Relaxed crystal structures

Ba2NiRuTe6 (P-6m2), relaxed in r2SCAN:
{"group": "P-6m2", "cell": {"a": 6.718, "c": 7.663}, "sites": [["Ba", "1a", 0, 0, 0], ["Ba", "1b", 0, 0, 0.5], ["Ni", "1c", "1/3", "2/3", 0], ["Ru", "1d", "1/3", "2/3", 0.5], ["Te", "6n", 0.4939, 0.5061, 0.2499]]}

Ba2NiRuTe6 (P21/m), relaxed in r2SCAN:
{"group": "P2_1/m", "cell": {"a": 8.995, "b": 4.201, "c": 16.151, "beta": 90.64}, "sites": [["Ru", "2e", 0.1735, 0.25, 0.0549], ["Ni", "2e", 0.6631, 0.25, 0.4548], ["Ba", "2e", 0.4138, 0.25, 0.8331], ["Ba", "2e", 0.9276, 0.25, 0.6748], ["Te", "2e", 0.2901, 0.25, 0.2097], ["Te", "2e", 0.7708, 0.25, 0.3011], ["Te", "2e", 0.1664, 0.25, 0.4977], ["Te", "2e", 0.6692, 0.25, 0.0016], ["Te", "2e", 0.0081, 0.25, 0.9148], ["Te", "2e", 0.496, 0.25, 0.5816]]}

Ba2NiRuTe6 (P-1), relaxed in r2SCAN:
{"group": "P-1", "cell": {"a": 6.654, "b": 6.434, "c": 8.291, "alpha": 101.22, "beta": 67.48, "gamma": 90.72}, "sites": [["Ru", "1a", 0, 0, 0], ["Ni", "1e", 0.5, 0.5, 0], ["Te", "2i", 0.3248, 0.864, 0.0716], ["Te", "2i", 0.1887, 0.347, 0.9198], ["Te", "2i", 0.8107, 0.1919, 0.3652], ["Ba", "2i", 0.2732, 0.258, 0.4503]]}

Ba2NiRuTe6 (P21212), relaxed in r2SCAN:
{"group": "P2_12_12", "cell": {"a": 5.212, "b": 6.749, "c": 71.889}, "sites": [["Ru", "2a", 0, 0, 0.014], ["Ru", "2a", 0, 0, 0.9579], ["Ru", "2a", 0, 0, 0.0702], ["Ru", "2a", 0, 0, 0.9017], ["Ni", "2a", 0, 0, 0.1248], ["Ni", "2b", 0, 0.5, 0.1524], ["Ni", "2a", 0, 0, 0.1799], ["Ni", "2b", 0, 0.5, 0.206], ["Te", "4c", 0.2181, 0.3648, 0.014], ["Te", "4c", 0.2818, 0.8645, 0.0421], ["Te", "4c", 0.2191, 0.3645, 0.0703], ["Te", "4c", 0.2764, 0.859, 0.098], ["Te", "4c", 0.2553, 0.3271, 0.1269], ["Te", "4c", 0.2463, 0.8306, 0.1529], ["Te", "4c", 0.2497, 0.3275, 0.1799], ["Te", "4c", 0.2583, 0.8137, 0.2051], ["Te", "2b", 0, 0.5, 0.2432], ["Ba", "2a", 0, 0, 0.246], ["Te", "2b", 0, 0.5, 0.7213], ["Ba", "2a", 0, 0, 0.7237], ["Te", "2b", 0, 0.5, 0.3111], ["Ba", "2a", 0, 0, 0.3125], ["Te", "2b", 0, 0.5, 0.6536], ["Ba", "2a", 0, 0, 0.6545], ["Te", "2b", 0, 0.5, 0.3799], ["Ba", "2a", 0, 0, 0.3805], ["Te", "2b", 0, 0.5, 0.5854], ["Ba", "2a", 0, 0, 0.5858], ["Te", "2b", 0, 0.5, 0.4485], ["Ba", "2a", 0, 0, 0.4488], ["Te", "2b", 0, 0.5, 0.517], ["Ba", "2a", 0, 0, 0.5172]]}

Ba2NiRuTe6 (P21/c), relaxed in r2SCAN:
{"group": "P2_1/c", "cell": {"a": 55.326, "b": 6.695, "c": 6.822, "beta": 89.26}, "sites": [["Ru", "4e", 0.0287, 0.0004, 0.816], ["Ru", "4e", 0.086, 0.0016, 0.4479], ["Ni", "4e", 0.1438, 0, 0.0796], ["Ni", "4e", 0.1986, 0.0138, 0.7176], ["Te", "4e", 0.0409, 0.3662, 0.9552], ["Te", "4e", 0.0165, 0.6337, 0.6765], ["Te", "4e", 0.0981, 0.3656, 0.5887], ["Te", "4e", 0.0741, 0.6332, 0.3085], ["Te", "4e", 0.1547, 0.369, 0.22], ["Te", "4e", 0.1316, 0.6282, 0.9459], ["Te", "4e", 0.2127, 0.3674, 0.8598], ["Te", "4e", 0.1913, 0.6316, 0.5854], ["Te", "4e", 0.273, 0.998, 0.774], ["Ba", "4e", 0.2752, 0.4995, 0.7728], ["Ba", "4e", 0.3382, -0.0003, 0.7668], ["Te", "4e", 0.3389, 0.4995, 0.7669], ["Te", "4e", 0.403, -0.0002, 0.7603], ["Ba", "4e", 0.4033, 0.4998, 0.7602], ["Ba", "4e", 0.4677, -0.0001, 0.7534], ["Te", "4e", 0.4678, 0.4999, 0.7534]]}

Ba2NiRuTe6 (P21), relaxed in r2SCAN:
{"group": "P2_1", "cell": {"a": 6.748, "b": 5.247, "c": 72.276, "beta": 93.57}, "sites": [["Ru", "2a", 0.7594, 0.0001, 0.0139], ["Ru", "2a", 0.2782, 0.5, 0.0419], ["Ru", "2a", 0.797, 0, 0.0696], ["Ru", "2a", 0.3158, 0.5002, 0.098], ["Ni", "2a", 0.8379, -0.0039, 0.1239], ["Ni", "2a", 0.3534, -0.007, 0.1518], ["Ni", "2a", 0.8691, 0.0003, 0.1804], ["Ni", "2a", 0.8784, 0.4981, 0.1755], ["Te", "2a", 0.1245, 0.2178, 0.014], ["Te", "2a", 0.3944, 0.7824, 0.014], ["Te", "2a", 0.6427, 0.2825, 0.0418], ["Te", "2a", 0.9136, 0.7179, 0.0418], ["Te", "2a", 0.1624, 0.2187, 0.0699], ["Te", "2a", 0.4322, 0.7806, 0.0699], ["Te", "2a", 0.677, 0.2765, 0.0974], ["Te", "2a", 0.9552, 0.721, 0.097], ["Te", "2a", 0.1638, 0.2593, 0.1266], ["Te", "2a", 0.5127, 0.7388, 0.1264], ["Te", "2a", 0.6859, 0.2325, 0.1517], ["Te", "2a", 1.0313, 0.7354, 0.15], ["Te", "2a", 0.2064, 0.2216, 0.1795], ["Te", "2a", 0.5431, 0.7602, 0.1794], ["Te", "2a", 0.7442, 0.3101, 0.2071], ["Te", "2a", 0.0334, 0.7011, 0.206], ["Ba", "2a", 0.0788, 0.1497, 0.2458], ["Te", "2a", 0.5774, 0.1366, 0.2475], ["Ba", "2a", 0.6033, 0.6397, 0.2791], ["Te", "2a", 0.1024, 0.6464, 0.2784], ["Ba", "2a", 0.1255, 0.144, 0.313], ["Te", "2a", 0.6258, 0.1421, 0.3136], ["Ba", "2a", 0.6482, 0.6427, 0.3472], ["Te", "2a", 0.1479, 0.6435, 0.3468], ["Ba", "2a", 0.1706, 0.1431, 0.381], ["Te", "2a", 0.6708, 0.1428, 0.3812], ["Ba", "2a", 0.6934, 0.6429, 0.4151], ["Te", "2a", 0.1933, 0.643, 0.4149], ["Ba", "2a", 0.216, 0.1429, 0.449], ["Te", "2a", 0.7161, 0.1429, 0.4491], ["Ba", "2a", 0.7387, 0.6429, 0.4831], ["Te", "2a", 0.2386, 0.6429, 0.4829]]}

Ba2NiRuTe6 (P2), relaxed in r2SCAN:
{"group": "P2", "cell": {"a": 5.238, "b": 71.953, "c": 6.726, "beta": 89.89}, "sites": [["Ru", "1a", 0, 0.014, 0], ["Ru", "1d", 0.5, 0.042, 0.5], ["Ru", "1a", 0, 0.07, 0], ["Ru", "1d", 0.5, 0.0981, 0.5], ["Ru", "1d", 0.5, 0.9859, 0.5], ["Ru", "1a", 0, 0.958, 0], ["Ru", "1d", 0.5, 0.9297, 0.5], ["Ru", "1a", 0, 0.9024, 0], ["Ni", "1d", 0.5, 0.8764, 0.5], ["Ni", "1a", 0, 0.1245, 0], ["Ni", "1b", 0, 0.1523, 0.5], ["Ni", "1a", 0, 0.1799, 0], ["Ni", "1b", 0, 0.2063, 0.5], ["Ni", "1a", 0, 0.2336, 0], ["Ni", "1b", 0, 0.2601, 0.5], ["Ni", "1a", 0, 0.2872, 0], ["Te", "2e", 0.2181, 0.014, 0.365], ["Te", "2e", 0.2821, 0.042, 0.8647], ["Te", "2e", 0.219, 0.0701, 0.3649], ["Te", "2e", 0.2772, 0.0977, 0.8604], ["Te", "2e", 0.2821, 0.986, 0.8651], ["Te", "2e", 0.2182, 0.9579, 0.3649], ["Te", "2e", 0.2824, 0.93, 0.8646], ["Te", "2e", 0.2158, 0.9021, 0.3637], ["Te", "2e", 0.2868, 0.8752, 0.8483], ["Te", "2e", 0.2541, 0.1266, 0.3291], ["Te", "2e", 0.2472, 0.1525, 0.8357], ["Te", "2e", 0.2455, 0.1795, 0.3309], ["Te", "2e", 0.2487, 0.2065, 0.8316], ["Te", "2e", 0.2414, 0.2334, 0.3293], ["Te", "2e", 0.2445, 0.261, 0.8314], ["Te", "2e", 0.2527, 0.2859, 0.3176], ["Te", "1a", 0, 0.3243, 0], ["Ba", "1b", 0, 0.3271, 0.5], ["Te", "1d", 0.5, 0.3597, 0.5], ["Ba", "1c", 0.5, 0.3573, 0], ["Te", "1a", 0, 0.392, 0], ["Ba", "1b", 0, 0.3934, 0.5], ["Te", "1d", 0.5, 0.4273, 0.5], ["Ba", "1c", 0.5, 0.4263, 0], ["Te", "1a", 0, 0.4607, 0], ["Ba", "1b", 0, 0.4612, 0.5], ["Te", "1d", 0.5, 0.4953, 0.5], ["Ba", "1c", 0.5, 0.4948, 0], ["Te", "1a", 0, 0.529, 0], ["Ba", "1b", 0, 0.5293, 0.5], ["Te", "1d", 0.5, 0.5635, 0.5], ["Ba", "1c", 0.5, 0.5631, 0], ["Te", "1a", 0, 0.5973, 0], ["Ba", "1b", 0, 0.5976, 0.5], ["Te", "1d", 0.5, 0.6318, 0.5], ["Ba", "1c", 0.5, 0.6313, 0], ["Te", "1a", 0, 0.6653, 0], ["Ba", "1b", 0, 0.666, 0.5], ["Te", "1d", 0.5, 0.7004, 0.5], ["Ba", "1c", 0.5, 0.6992, 0], ["Te", "1a", 0, 0.7331, 0], ["Ba", "1b", 0, 0.7347, 0.5], ["Te", "1d", 0.5, 0.7693, 0.5], ["Ba", "1c", 0.5, 0.7666, 0], ["Te", "1a", 0, 0.8003, 0], ["Ba", "1b", 0, 0.8044, 0.5], ["Te", "1d", 0.5, 0.8379, 0.5], ["Ba", "1c", 0.5, 0.8321, 0]]}

Ba2NiRuTe6 (P-1), relaxed in r2SCAN:
{"group": "P-1", "cell": {"a": 6.79, "b": 7.291, "c": 13.54, "alpha": 103.96, "beta": 97.65, "gamma": 91.67}, "sites": [["Ru", "2i", 0.2094, 0.105, 0.0039], ["Ni", "2i", 0.2587, 0.6222, 0.0025], ["Te", "2i", 0.594, 0.1768, 0.1062], ["Te", "2i", 0.6077, 0.6875, 0.1034], ["Te", "2i", 0.0889, 0.4258, 0.1035], ["Te", "2i", 0.1165, 0.9062, 0.1258], ["Ba", "2i", 0.4629, 0.188, 0.3626], ["Ba", "2i", 0.9538, 0.689, 0.3609], ["Te", "2i", 0.4564, 0.6897, 0.3734], ["Te", "2i", 0.9647, 0.1942, 0.3683]]}

NiRuTe4 (P-1), relaxed in r2SCAN:
{"group": "P-1", "cell": {"a": 6.53, "b": 7.786, "c": 5.877, "alpha": 93.92, "beta": 86.71, "gamma": 92.11}, "sites": [["Ru", "2i", 0.2087, 0.1045, -0.0024], ["Ni", "2i", 0.259, 0.6192, 0.0068], ["Te", "2i", 0.5651, 0.1436, 0.2223], ["Te", "2i", 0.5815, 0.646, 0.223], ["Te", "2i", 0.0618, 0.3862, 0.221], ["Te", "2i", 0.0865, 0.8733, 0.2731]]}

Ba2NiRuTe6 (P-1), relaxed in r2SCAN:
{"group": "P-1", "cell": {"a": 5.253, "b": 7.462, "c": 65.833, "alpha": 92.18, "beta": 89.43, "gamma": 90.04}, "sites": [["Ru", "2i", -0.0029, 0.8693, 0.0263], ["Ru", "2i", 0.4965, 0.3683, 0.0264], ["Ru", "2i", -0.0097, 0.6076, 0.0786], ["Ru", "2i", 0.4876, 0.1081, 0.0795], ["Ni", "2i", -0.0111, 0.3695, 0.1307], ["Ni", "2i", -0.0146, 0.8791, 0.1317], ["Ni", "2i", 0.0062, 0.1439, 0.1858], ["Ni", "2i", 0.0252, 0.6416, 0.1806], ["Te", "2i", 0.7788, 0.5992, 0.0069], ["Te", "2i", 0.7195, 0.0992, 0.0069], ["Te", "2i", 0.2138, 0.1385, 0.0461], ["Te", "2i", 0.2749, 0.6391, 0.0456], ["Te", "2i", 0.7686, 0.3374, 0.0597], ["Te", "2i", 0.715, 0.8398, 0.0596], ["Te", "2i", 0.229, 0.8632, 0.098], ["Te", "2i", 0.2621, 0.3793, 0.098], ["Te", "2i", 0.7164, 0.6134, 0.1131], ["Te", "2i", 0.733, 0.116, 0.1154], ["Te", "2i", 0.2348, 0.6298, 0.1464], ["Te", "2i", 0.231, 0.1334, 0.15], ["Te", "2i", 0.7517, 0.3866, 0.1678], ["Te", "2i", 0.7483, 0.8877, 0.168], ["Te", "2i", 0.269, 0.4136, 0.1991], ["Te", "2i", 0.2704, 0.8832, 0.199], ["Te", "2i", 0.7945, 0.1575, 0.224], ["Ba", "2i", 0.7748, 0.6587, 0.2278], ["Ba", "2i", 0.2837, 0.1699, 0.2601], ["Te", "2i", 0.2743, 0.6713, 0.2635], ["Te", "2i", 0.7782, 0.1827, 0.2973], ["Ba", "2i", 0.7733, 0.6833, 0.2993], ["Ba", "2i", 0.2718, 0.195, 0.3344], ["Te", "2i", 0.2699, 0.6954, 0.3356], ["Te", "2i", 0.7667, 0.2073, 0.3713], ["Ba", "2i", 0.7659, 0.7076, 0.372], ["Ba", "2i", 0.2618, 0.2195, 0.4081], ["Te", "2i", 0.2615, 0.7197, 0.4086], ["Te", "2i", 0.7571, 0.2317, 0.4448], ["Ba", "2i", 0.7569, 0.7318, 0.4451], ["Ba", "2i", 0.2524, 0.2439, 0.4815], ["Te", "2i", 0.2523, 0.744, 0.4818]]}

Ba2NiRuTe6 (C2), relaxed in r2SCAN:
{"group": "C2", "cell": {"a": 5.22, "b": 144.107, "c": 6.747, "beta": 89.82}, "sites": [["Ru", "2a", 0, 0.007, 0], ["Ru", "2a", 0, 0.035, 0], ["Ru", "2a", 0, 0.9791, 0], ["Ru", "2a", 0, 0.9517, 0], ["Ru", "2b", 0, 0.521, 0.5], ["Ru", "2b", 0, 0.549, 0.5], ["Ru", "2b", 0, 0.4929, 0.5], ["Ru", "2b", 0, 0.4649, 0.5], ["Ni", "2a", 0, 0.0622, 0], ["Ni", "2a", 0, 0.0898, 0], ["Ni", "2a", 0, 0.1165, 0], ["Ni", "2a", 0, 0.1433, 0], ["Ni", "2b", 0, 0.076, 0.5], ["Ni", "2b", 0, 0.1031, 0.5], ["Ni", "2b", 0, 0.13, 0.5], ["Ni", "2b", 0, 0.1568, 0.5], ["Te", "4c", 0.2181, 0.0069, 0.3648], ["Te", "4c", 0.2821, 0.021, 0.8645], ["Te", "4c", 0.2192, 0.035, 0.3647], ["Te", "4c", 0.2767, 0.0488, 0.8602], ["Te", "4c", 0.2825, 0.993, 0.8647], ["Te", "4c", 0.2191, 0.9789, 0.3651], ["Te", "4c", 0.277, 0.965, 0.8665], ["Te", "4c", 0.2151, 0.951, 0.3595], ["Te", "4c", 0.2558, 0.0633, 0.3278], ["Te", "4c", 0.2485, 0.0761, 0.8349], ["Te", "4c", 0.2435, 0.0895, 0.3299], ["Te", "4c", 0.2498, 0.1032, 0.8308], ["Te", "4c", 0.2473, 0.1165, 0.332], ["Te", "4c", 0.2417, 0.1301, 0.8287], ["Te", "4c", 0.2464, 0.1437, 0.3306], ["Te", "4c", 0.254, 0.1562, 0.8164], ["Te", "2b", 0, 0.1753, 0.5], ["Ba", "2a", 0, 0.1767, 0], ["Te", "2a", 0, 0.693, 0], ["Ba", "2b", 0, 0.6918, 0.5], ["Te", "2b", 0, 0.2092, 0.5], ["Ba", "2a", 0, 0.2098, 0], ["Te", "2a", 0, 0.7268, 0], ["Ba", "2b", 0, 0.7263, 0.5], ["Te", "2b", 0, 0.2435, 0.5], ["Ba", "2a", 0, 0.2437, 0], ["Te", "2a", 0, 0.7608, 0], ["Ba", "2b", 0, 0.7605, 0.5], ["Te", "2b", 0, 0.2777, 0.5], ["Ba", "2a", 0, 0.2778, 0], ["Te", "2a", 0, 0.7949, 0], ["Ba", "2b", 0, 0.7947, 0.5], ["Te", "2b", 0, 0.3118, 0.5], ["Ba", "2a", 0, 0.3119, 0], ["Te", "2a", 0, 0.829, 0], ["Ba", "2b", 0, 0.8288, 0.5], ["Te", "2b", 0, 0.3458, 0.5], ["Ba", "2a", 0, 0.3461, 0], ["Te", "2a", 0, 0.8633, 0], ["Ba", "2b", 0, 0.8628, 0.5], ["Te", "2b", 0, 0.3798, 0.5], ["Ba", "2a", 0, 0.3804, 0], ["Te", "2a", 0, 0.8977, 0], ["Ba", "2b", 0, 0.8966, 0.5], ["Te", "2b", 0, 0.4134, 0.5], ["Ba", "2a", 0, 0.4151, 0], ["Te", "2a", 0, 0.932, 0], ["Ba", "2b", 0, 0.9295, 0.5]]}

Ba2NiRuTe6 (P2/m), relaxed in r2SCAN:
{"group": "P2/m", "cell": {"a": 6.964, "b": 7.222, "c": 25.982, "beta": 97.19}, "sites": [["Ba", "2m", 0.1459, 0, 0.2939], ["Ba", "2m", 0.2828, 0, 0.567], ["Ba", "2n", 0.2198, 0.5, 0.4318], ["Ba", "2n", 0.3414, 0.5, 0.706], ["Ni", "2m", 0.3938, 0, 0.8866], ["Ni", "2n", 0.3979, 0.5, 0.8866], ["Ru", "4o", 0.104, 0.2879, 0.1127], ["Te", "2m", 0.0865, 0, 0.937], ["Te", "2m", 0.2156, 0, 0.4298], ["Te", "2m", 0.2976, 0, 0.1622], ["Te", "2m", 0.3514, 0, 0.6993], ["Te", "2n", 0.1066, 0.5, 0.9519], ["Te", "2n", 0.1548, 0.5, 0.2933], ["Te", "2n", 0.2805, 0.5, 0.5686], ["Te", "2n", 0.3207, 0.5, 0.1747], ["Te", "4o", 0.2002, 0.2541, 0.8342], ["Te", "4o", 0.413, 0.2538, 0.0612]]}

Ba2NiRuTe6 (P2/m), relaxed in r2SCAN:
{"group": "P2/m", "cell": {"a": 6.989, "b": 7.212, "c": 51.592, "beta": 91.86}, "sites": [["Ni", "2m", 0.5615, 0, 0.0568], ["Ni", "2n", 0.5648, 0.5, 0.0562], ["Ru", "4o", 0.062, 0.2867, 0.0567], ["Te", "2m", 0.887, 0, 0.0316], ["Te", "2n", 0.8674, 0.5, 0.0256], ["Te", "4o", 0.3838, 0.2528, 0.0309], ["Te", "2m", 0.2354, 0, 0.082], ["Te", "2n", 0.2545, 0.5, 0.0883], ["Te", "4o", 0.7382, 0.2534, 0.0825], ["Ni", "2m", 0.7002, 0, 0.1699], ["Ni", "2n", 0.6988, 0.5, 0.1694], ["Ru", "4o", 0.1988, 0.2876, 0.1695], ["Te", "2m", 0.0247, 0, 0.1446], ["Te", "2n", 0.0072, 0.5, 0.1377], ["Te", "4o", 0.5235, 0.2533, 0.1438], ["Te", "2m", 0.3751, 0, 0.1944], ["Te", "2n", 0.3968, 0.5, 0.2002], ["Te", "4o", 0.8771, 0.2545, 0.196], ["Ba", "2m", 0.1845, 0, 0.2606], ["Ba", "2n", 0.6961, 0.5, 0.26], ["Te", "2m", 0.6844, 0, 0.2635], ["Te", "2n", 0.1926, 0.5, 0.2599], ["Ba", "2m", 0.707, 0, 0.3296], ["Ba", "2n", 0.211, 0.5, 0.3289], ["Te", "2m", 0.2068, 0, 0.3288], ["Te", "2n", 0.7108, 0.5, 0.3286], ["Ba", "2m", 0.2248, 0, 0.3973], ["Ba", "2n", 0.7258, 0.5, 0.3973], ["Te", "2m", 0.7249, 0, 0.3979], ["Te", "2n", 0.2258, 0.5, 0.3971], ["Ba", "2m", 0.7417, 0, 0.466], ["Ba", "2n", 0.2419, 0.5, 0.4657], ["Te", "2m", 0.2416, 0, 0.4657], ["Te", "2n", 0.7419, 0.5, 0.4658]]}
